Relaxed surfaces of PrCaSi3 (Cmcm)

Miller indices refer to the conventional cell with roughly a = 4.3 Å, b = 24.9 Å, c = 4.0 Å. A slab's termination, or an adsorbate's site, needn't be the most stable one. Unless it was free, the lattice is the bulk crystal's, which may come from another functional.

A (131) slab (8 Ca, 8 Pr and 24 Si atoms), relaxed in r2SCAN with the first 20 atoms held:
40
Lattice="5.9952 0 0 0.9804 13.2379 0 0 0 25.2684" pbc="T T F"
Si 0.374 0.788 10.583
Si 6.023 10.016 10.728
Pr 3.371 1.474 10.829
Si 4.697 6.211 10.945
Ca 3.026 11.113 11.121
Ca 1.7 7.325 11.345
Si 6.023 12.227 11.52
Pr 0.374 3.727 11.637
Si 4.697 8.422 11.738
Si 3.371 4.413 11.882
Si 4.697 13.021 13.386
Si 3.371 9.012 13.531
Pr 0.719 0.469 13.632
Si 2.045 5.207 13.748
Ca 6.369 10.109 13.924
Ca 5.043 6.321 14.148
Si 3.371 11.223 14.323
Pr 3.717 2.723 14.44
Si 2.045 7.418 14.541
Si 0.719 3.408 14.685
Si 3.092 1.626 7.81
Si 2.819 10.935 7.922
Pr 6.059 2.438 8.011
Si 1.507 7.187 8.206
Ca 5.68 12.108 8.384
Ca 4.394 8.299 8.59
Si 2.632 13.178 8.668
Pr 3.022 4.69 8.84
Si 1.375 9.414 8.917
Si 5.983 5.527 9.022
Si 2.086 11.907 16.247
Si 0.699 8.02 16.352
Pr 5.047 12.744 16.428
Si 5.437 4.256 16.601
Ca 3.675 9.135 16.678
Ca 2.389 5.326 16.885
Si 6.562 10.247 17.062
Pr 1.029 1.758 17.257
Si 5.25 6.499 17.347
Si 3.996 2.57 17.459

A (111) slab (8 Ca, 8 Pr and 24 Si atoms), relaxed in r2SCAN with the first 14 atoms held:
40
Lattice="5.9952 0 0 -1.6716 12.5503 0 0 0 26.8069" pbc="T T F"
Si 0.028 7.304 11.193
Si 0.028 12.155 11.773
Ca 4.697 0.762 11.911
Si 1.7 1.936 12.052
Si 4.697 8.495 12.835
Ca 1.7 9.669 12.975
Si -1.298 10.827 13.114
Si 0.374 3.127 13.693
Pr 3.371 3.85 13.78
Pr 0.374 6.227 14.064
Si 3.371 6.951 14.15
Si 3.371 11.801 14.73
Ca 2.045 0.408 14.868
Si 5.043 1.583 15.008
Si -0.243 3.736 7.866
Pr 2.705 4.561 7.899
Pr -0.301 6.885 8.163
Si 2.746 7.68 8.304
Si 2.815 12.469 8.808
Ca 1.355 1.164 9.017
Si 4.312 2.263 9.071
Si 1.302 8.852 9.778
Ca 4.316 10 10.005
Si 1.383 11.218 10.118
Si 3.02 3.504 10.739
Pr 0.006 4.228 10.854
Pr 2.998 6.572 11.123
Si 2.047 8.146 15.746
Ca -0.986 9.328 15.843
Si 1.871 10.488 15.928
Si 3.769 2.65 16.745
Pr 0.726 3.508 16.715
Pr 3.714 5.866 17.023
Si 0.739 6.721 17.181
Ca 5.346 0.08 17.775
Si 0.82 11.481 17.823
Si 2.206 1.243 17.853
Si -0.795 7.928 18.553
Ca 2.271 9.002 18.71
Si -0.811 10.204 18.886

A (001) slab (6 Ca, 6 Pr and 18 Si atoms), relaxed in r2SCAN with the first 10 atoms held:
30
Lattice="4.477 0 0 2.2385 12.4617 0 0 0 25.5285" pbc="T T F"
Si 2.239 0.58 11.767
Si 2.239 2.928 11.767
Pr 4.477 5.034 11.767
Si 4.477 8.156 11.767
Ca 2.239 10.716 11.767
Ca 4.477 1.745 13.761
Si 2.239 4.305 13.761
Pr 2.239 7.428 13.761
Si 4.477 9.533 13.761
Si 4.477 11.882 13.761
Si 2.239 0.518 7.682
Si 2.239 2.923 7.741
Pr 4.477 4.971 7.71
Ca 2.239 10.651 7.695
Si 4.477 8.332 7.773
Ca 4.477 1.749 9.657
Si 2.239 4.274 9.726
Pr 2.239 7.403 9.698
Si 4.477 11.912 9.735
Si 4.477 9.533 9.779
Si 2.239 2.929 15.749
Si 2.239 0.55 15.793
Pr 4.477 5.058 15.83
Si 4.477 8.188 15.803
Ca 2.239 10.713 15.871
Ca 4.477 1.811 17.833
Si 2.239 4.129 17.756
Pr 2.239 7.491 17.819
Si 4.477 9.538 17.788
Si 4.477 11.944 17.846

A (101) slab (14 Ca, 14 Pr and 42 Si atoms), relaxed in r2SCAN with the first 40 atoms held:
70
Lattice="5.9952 0 0 0 24.9234 0 0 0 25.9817" pbc="T T F"
Si 3.661 4.305 10.758
Pr 0.663 5.034 10.758
Pr 3.661 7.428 10.758
Si 0.663 8.156 10.758
Si 0.663 13.041 10.758
Ca 3.661 14.207 10.758
Si 0.663 15.39 10.758
Si 3.661 21.995 10.758
Ca 0.663 23.178 10.758
Si 3.661 24.344 10.758
Si 4.987 0.58 12.246
Ca 1.989 1.745 12.246
Si 4.987 2.928 12.246
Si 1.989 9.533 12.246
Ca 4.987 10.716 12.246
Si 1.989 11.882 12.246
Si 1.989 16.767 12.246
Pr 4.987 17.496 12.246
Pr 1.989 19.89 12.246
Si 4.987 20.618 12.246
Si 0.317 4.305 13.735
Pr 3.315 5.034 13.735
Pr 0.317 7.428 13.735
Si 3.315 8.156 13.735
Si 3.315 13.041 13.735
Ca 0.317 14.207 13.735
Si 3.315 15.39 13.735
Si 0.317 21.995 13.735
Ca 3.315 23.178 13.735
Si 0.317 24.344 13.735
Si 1.643 0.58 15.224
Ca 4.641 1.745 15.224
Si 1.643 2.928 15.224
Si 4.641 9.533 15.224
Ca 1.643 10.716 15.224
Si 4.641 11.882 15.224
Si 4.641 16.767 15.224
Pr 1.643 17.496 15.224
Pr 4.641 19.89 15.224
Si 1.643 20.618 15.224
Pr 3.98 5.058 7.818
Pr 0.983 7.404 7.818
Si 0.944 4.214 7.86
Si 3.941 8.247 7.86
Si 2.395 2.883 9.223
Si 5.393 9.578 9.223
Si 2.202 0.518 9.315
Ca 5.331 1.778 9.317
Ca 2.333 10.684 9.317
Si 5.2 11.943 9.315
Si 5.256 16.703 9.338
Pr 2.294 17.519 9.307
Pr 5.292 19.866 9.307
Si 2.258 20.682 9.338
Si 0.085 15.421 16.619
Si 3.083 21.964 16.619
Pr 5.959 5.033 16.715
Pr 2.961 7.429 16.715
Si 5.951 13.094 16.744
Ca 3.01 14.239 16.659
Ca 0.012 23.146 16.659
Si 2.954 24.291 16.744
Si 2.941 4.185 16.815
Si 5.939 8.277 16.815
Si 4.46 0.502 18.116
Ca 1.401 1.724 18.072
Si 4.47 2.82 18.053
Si 1.472 9.642 18.053
Ca 4.399 10.738 18.072
Si 1.463 11.96 18.116
